Relaxed surfaces of CuHgInTe3 (Cm)

Miller indices refer to the conventional cell with roughly a = 15.0 Å, b = 4.5 Å, c = 6.4 Å, beta = 115.3°. A slab's termination, or an adsorbate's site, needn't be the most stable one. Unless it was free, the lattice is the bulk crystal's, which may come from another functional.

A (100) slab (2 Cu, 2 Hg, 2 In and 6 Te atoms), relaxed in r2SCAN+rVV10 with the first 4 atoms held:
12
Lattice="4.4514 0 0 0 6.3176 0 0 0 25.6514" pbc="T T F"
Hg 0 6.211 11.726
Te 2.226 1.642 11.788
Cu 2.226 3.157 13.863
Te 0 4.421 13.871
Te 2.226 1.393 7.046
Cu 0 0.455 7.757
In 2.226 2.972 9.263
Te 0 4.754 9.3
Te 2.226 1.523 15.871
In 0 6.077 16.09
Hg 2.226 3.438 17.819
Te 0 4.883 18.665

A (51-2) slab (5 Cu, 5 Hg, 5 In and 15 Te atoms), relaxed in r2SCAN+rVV10 with the first 6 atoms held:
30
Lattice="7.7279 0 0 -0.0167 10.9167 0 0 0 23.5961" pbc="T T F"
Te 7.592 8.37 11.632
Hg 5.183 3.7 11.738
Te 5.31 0.873 11.826
In 2.455 7.364 11.781
Cu 7.726 0 11.859
Te 2.439 4.53 11.964
Te 5.015 1.109 7.062
Te 2.586 4.341 7.189
Te 7.414 8.081 7.18
Hg 2.119 6.993 7.884
In 7.272 10.723 7.865
Cu 4.809 3.438 7.971
Te 6.334 4.783 9.425
Hg 3.988 0.058 9.457
In 1.191 3.729 9.509
Cu 6.513 7.364 9.5
Te 4.027 8.132 9.573
Te 1.236 0.89 9.78
Te 1.227 1.148 13.803
Te 6.635 4.526 14.035
In 3.73 10.874 14.009
Hg 6.764 7.403 14.136
Cu 1.374 3.691 14.212
Te 3.787 8.065 14.169
In 4.59 3.524 15.603
Cu 2.049 7.073 15.708
Hg 7.576 10.606 15.663
Te 4.987 0.864 16.377
Te 2.277 4.662 16.397
Te 7.688 8.089 16.651

A (010) slab (5 Cu, 5 Hg, 5 In and 15 Te atoms), relaxed in r2SCAN+rVV10:
30
Lattice="6.3176 0 0 -0.0039 13.3867 0 0 0 23.2429" pbc="T T F"
Te 4.755 11.286 6.843
Te 4.637 2.042 6.98
Te 4.484 6.669 7.021
In 5.843 8.926 7.718
Cu 5.849 13.363 7.737
Hg 5.904 4.364 7.755
Hg 3.265 11.376 9.228
In 3.124 2.157 9.321
Cu 3.357 6.737 9.332
Te 1.358 0.002 9.448
Te 1.796 4.65 9.403
Te 1.753 8.808 9.388
Te 4.833 2.071 11.621
Hg 0.012 4.527 11.621
Te 4.556 6.735 11.621
In 0.012 8.904 11.621
Te 4.842 11.28 11.621
Cu 0.028 13.361 11.621
Te 1.358 0.002 13.795
Te 1.796 4.65 13.839
In 3.124 2.157 13.922
Cu 3.357 6.737 13.911
Te 1.753 8.808 13.855
Hg 3.265 11.376 14.015
Hg 5.904 4.364 15.488
In 5.843 8.926 15.525
Cu 5.849 13.363 15.506
Te 4.484 6.669 16.222
Te 4.637 2.042 16.263
Te 4.755 11.286 16.4

A (31-2) slab (5 Cu, 5 Hg, 5 In and 15 Te atoms), relaxed in r2SCAN+rVV10 with the first 10 atoms held:
30
Lattice="7.7279 0 0 2.583 9.6283 0 0 0 26.3046" pbc="T T F"
In 2.471 1.404 11.379
Te 6.321 8.496 11.545
Hg 9.065 9.016 12.23
Te 2.746 6.564 12.353
Te 6.326 4.596 12.921
Cu 5.162 6.861 13.175
In 8.917 4.835 13.909
Te 2.456 2.298 14.075
Hg 5.2 2.819 14.759
Te 6.609 0.367 14.883
Te 7.912 8.951 7.053
Te 3.798 7.384 7.737
Hg 4.439 1.479 8.237
Cu 9.969 9.174 8.544
Te 7.525 4.93 8.782
In 6.316 7.422 8.882
Hg 2.21 6.012 9.542
Te 3.905 3.391 9.98
Te 7.578 1.212 10.416
Cu 6.425 3.532 10.599
Te 5.098 8.165 15.39
Cu 1.259 0.782 15.839
In 7.67 8.29 16.528
Te 8.874 5.681 16.633
Hg 3.951 6.068 16.66
Cu 7.783 3.602 17.522
Te 5.261 3.812 17.546
Te 0.932 1.438 18.305
In 3.613 1.653 18.278
Te 7.769 9.216 19.116

A (111) slab (5 Cu, 5 Hg, 5 In and 15 Te atoms), relaxed in r2SCAN+rVV10 with the first 14 atoms held:
30
Lattice="7.7295 0 0 1.3016 7.618 0 0 0 29.6396" pbc="T T F"
Cu 5.164 5.641 11.441
Te 7.588 6.51 11.645
In 6.459 1.623 12.405
Te 1.403 2.301 12.879
Hg 1.424 5.047 13.563
Te 4.013 6.089 13.683
Cu 2.581 0.843 14.638
Te 5.004 1.712 14.842
In 5.178 4.444 15.601
Te 7.851 5.121 16.076
Hg 6.57 0.25 16.76
Te 1.43 1.292 16.879
Cu 1.299 3.663 17.834
Te 3.722 4.532 18.039
Te 6.727 0.469 7.151
Te 1.304 3.695 8.095
Hg 5.65 7.473 8.108
Cu 6.88 2.514 8.646
In 1.199 6.253 9.137
Te 3.763 7.179 9.922
Hg 2.525 2.557 10.321
Te 5.286 3.264 10.455
In 3.877 7.232 18.822
Te 5.233 0.482 19.245
Te 7.743 4.165 20.004
Hg 5.116 3.145 20.31
Cu 8.216 6.611 20.356
In 1.685 2.466 21.397
Te 2.656 7.317 21.363
Te 3.791 3.589 22.65

A (20-1) slab (6 Cu, 6 Hg, 6 In and 18 Te atoms), relaxed in r2SCAN+rVV10 with the first 16 atoms held:
36
Lattice="7.7279 0 0 -2.5641 8.5257 0 0 0 31.482" pbc="T T F"
Te 2.708 3.139 12.642
Te 1.426 7.402 12.642
Hg -0.036 2.313 12.884
Hg -1.318 6.576 12.884
Te 6.283 4.214 14.439
Te 5.001 8.477 14.439
Cu 3.867 3.487 14.924
Cu 2.585 7.75 14.924
Te 3.985 1.198 16.064
Te 2.702 5.461 16.064
In 1.394 0.419 16.717
In 0.112 4.682 16.717
Te 0.127 2.363 18.356
Te -1.155 6.625 18.356
Hg 5.111 1.537 18.598
Hg 3.829 5.8 18.598
Hg 0.778 7.203 8.406
Te 2.438 1.148 8.596
Te 1.404 4.649 8.608
Cu 0.418 0.14 9.717
Cu -0.845 4.378 9.718
Te 6.52 1.96 10.316
Te 5.301 6.241 10.285
In 3.931 1.206 11.022
In 2.701 5.437 11.021
Te 3.735 3.435 20.149
Te 2.44 7.715 20.161
Cu 1.26 2.854 20.636
Cu 0.044 6.861 20.655
Te 1.18 0.367 21.492
Te 0.278 4.734 22.021
In 5.377 4.113 22.403
In 3.903 7.978 22.605
Hg 3.089 0.988 23.19
Te 5.457 1.681 24.133
Te 3.884 5.713 24.112

A (51-1) slab (5 Cu, 5 Hg, 5 In and 15 Te atoms), relaxed in r2SCAN+rVV10 with the first 12 atoms held:
30
Lattice="7.7284 0 0 -1.2653 9.8869 0 0 0 26.5242" pbc="T T F"
Cu 3.863 4.529 11.16
Te 0.033 7.951 11.499
In 5.04 8.617 11.964
Te 2.624 2.482 12.097
Hg -0.087 3.038 12.693
Te 3.614 6.41 12.879
Cu 1.299 7.207 13.624
Te 6.463 0.742 13.962
In 3.742 1.409 14.427
Te 0.06 5.16 14.56
Hg 5.077 5.716 15.156
Te 1.05 9.088 15.343
Te 6.694 7.654 7.345
Te 0.861 0.506 7.78
Hg 4.16 7.293 8.568
Te 2.694 5.025 8.841
Cu 6.815 1.526 9.195
In 0.143 5.998 9.467
Te 3.717 9.772 9.766
Hg 2.103 0.476 10.261
Te 6.277 3.765 10.285
Cu 7.7 0.023 16.116
Te 3.793 3.449 16.335
In 1.042 4.02 16.981
Te 5.293 7.801 17.12
Hg 2.549 7.735 17.251
Cu 5.693 3.006 17.847
Te 0.023 1.694 18.043
In 5.963 5.449 18.833
Te 1.234 5.996 18.946

A (201) slab (8 Cu, 8 Hg, 8 In and 24 Te atoms), relaxed in r2SCAN+rVV10 with the first 18 atoms held:
48
Lattice="8.9029 0 0 2.2257 11.6035 0 0 0 28.9171" pbc="T T F"
Te 2.226 1.422 11.741
Te 6.677 1.422 11.741
Te 4.451 4.908 11.681
Te 8.903 4.908 11.681
Te 2.226 8.999 12.02
Te 6.677 8.999 12.02
In 4.451 5.082 14.459
In 8.903 5.082 14.459
Hg 2.226 1.164 14.605
Hg 6.677 1.164 14.605
Cu 2.226 9.04 14.589
Cu 6.677 9.04 14.589
Te 4.451 10.068 15.325
Te 8.903 10.068 15.325
Te 2.226 6.583 15.386
Te 6.677 6.583 15.386
Te 4.451 2.556 15.664
Te 8.903 2.556 15.664
Te 8.641 7.723 8.032
Te 4.69 7.795 8.038
Cu 4.365 10.257 8.05
Te 6.653 11.374 8.035
Te 11.074 11.46 8.027
Hg 4.891 2.459 8.102
Hg 8.64 2.623 8.112
In 2.227 6.615 8.119
Cu 8.905 10.194 8.063
Te 2.297 3.837 8.251
Te 6.665 4.45 8.251
Cu 2.226 3.884 10.842
Cu 6.678 3.893 10.794
Hg 4.468 7.62 10.893
Hg 8.889 7.626 10.887
In 2.225 11.503 10.852
In 6.676 11.503 10.863
In 4.462 10.196 18.121
In 8.893 10.189 18.149
Cu 4.473 2.586 18.219
Cu 8.884 2.57 18.22
Hg 6.674 6.187 18.308
Hg 2.223 6.494 18.351
Te 2.224 3.681 18.842
Te 0.019 0.091 19.056
Te 4.433 0.113 19.06
Te 6.681 3.547 19.065
Te 4.513 7.71 19.378
Te 8.839 7.705 19.394
In 2.214 1.583 21.025

A (100) slab (2 Cu, 2 Hg, 2 In and 6 Te atoms), relaxed in r2SCAN+rVV10 with the first 4 atoms held:
12
Lattice="4.4514 0 0 0 6.3176 0 0 0 25.347" pbc="T T F"
Te 2.226 1.609 11.375
In 0 6.166 11.484
Hg 2.226 3.05 13.863
Te 0 4.798 13.925
Te 2.226 1.802 6.996
Hg 0 0.39 7.748
Cu 2.226 3.099 9.178
Te 0 4.406 9.349
Te 2.226 1.198 16.018
Cu 0 6.207 16.088
In 2.226 3.464 17.533
Te 0 4.904 18.356

A (11-2) slab (5 Cu, 5 Hg, 5 In and 15 Te atoms), relaxed in r2SCAN+rVV10 with the first 10 atoms held:
30
Lattice="7.7295 0 0 -2.5825 9.6272 0 0 0 26.3906" pbc="T T F"
In -1.289 9.019 11.507
Te 4.985 6.583 11.632
Te 1.411 4.591 12.229
Cu 2.562 6.863 12.48
Hg -1.179 4.801 13.257
Te 5.249 2.291 13.404
In 2.575 2.824 14.037
Te 1.12 0.388 14.161
Te 2.693 8.022 14.759
Cu 6.426 0.667 15.01
Te 3.946 7.303 7.171
Te -0.002 4.893 8.047
Cu 4.697 9.178 8.489
Hg 1.595 7.012 8.623
Te 3.678 3.155 8.808
In 5.178 5.505 8.959
Cu 1.409 3.695 9.81
Te 0.156 1.379 9.952
Hg 5.107 1.63 10.561
Te 1.409 8.583 10.939
Hg 0.142 8.331 15.804
Te -1.284 5.866 15.923
Te 2.419 3.822 16.737
In 3.787 6.35 16.699
Cu -0.049 3.985 16.921
Te 6.475 1.853 17.326
Hg 3.753 1.611 17.806
In 5.114 9.329 18.51
Te 0.093 8.926 18.719
Te 3.564 7.255 19.316

A (001) slab (6 Cu, 6 Hg, 6 In and 18 Te atoms), relaxed in r2SCAN+rVV10 with the first 18 atoms held:
36
Lattice="7.7295 0 0 -2.5636 8.5258 0 0 0 31.4782" pbc="T T F"
Te 0.162 0.049 12.366
Te -1.12 4.312 12.366
Cu 2.585 0.777 12.883
Cu 1.303 5.04 12.883
Te 2.454 3.062 14.029
Te 1.173 7.325 14.029
Hg 5.044 3.841 14.732
Hg 3.762 8.104 14.732
Te 6.346 1.908 16.339
Te 5.064 6.171 16.339
In 1.29 2.712 16.533
In 0.008 6.975 16.533
Te 2.745 0.825 18.079
Te 1.463 5.088 18.079
Cu 5.168 1.554 18.595
Cu 3.887 5.817 18.595
Te 5.038 3.839 19.742
Te 3.756 8.102 19.742
Cu 0.346 0.105 8.208
Te -0.303 2.432 8.171
Te -1.48 6.33 8.17
Hg 2.089 2.949 9.42
Hg 0.804 7.221 9.406
Te 3.796 1.139 10.619
Te 2.522 5.413 10.629
In 6.503 1.958 10.803
In 5.221 6.215 10.805
Hg 1.083 0.513 20.529
Hg -0.094 4.415 20.569
Te 0.129 7.011 21.698
Te 1.209 2.664 22.254
In 3.918 3.424 22.304
In 2.766 7.867 22.402
Cu -1.733 6.435 23.124
Te 5.379 1.662 23.853
Te 3.833 5.764 23.953
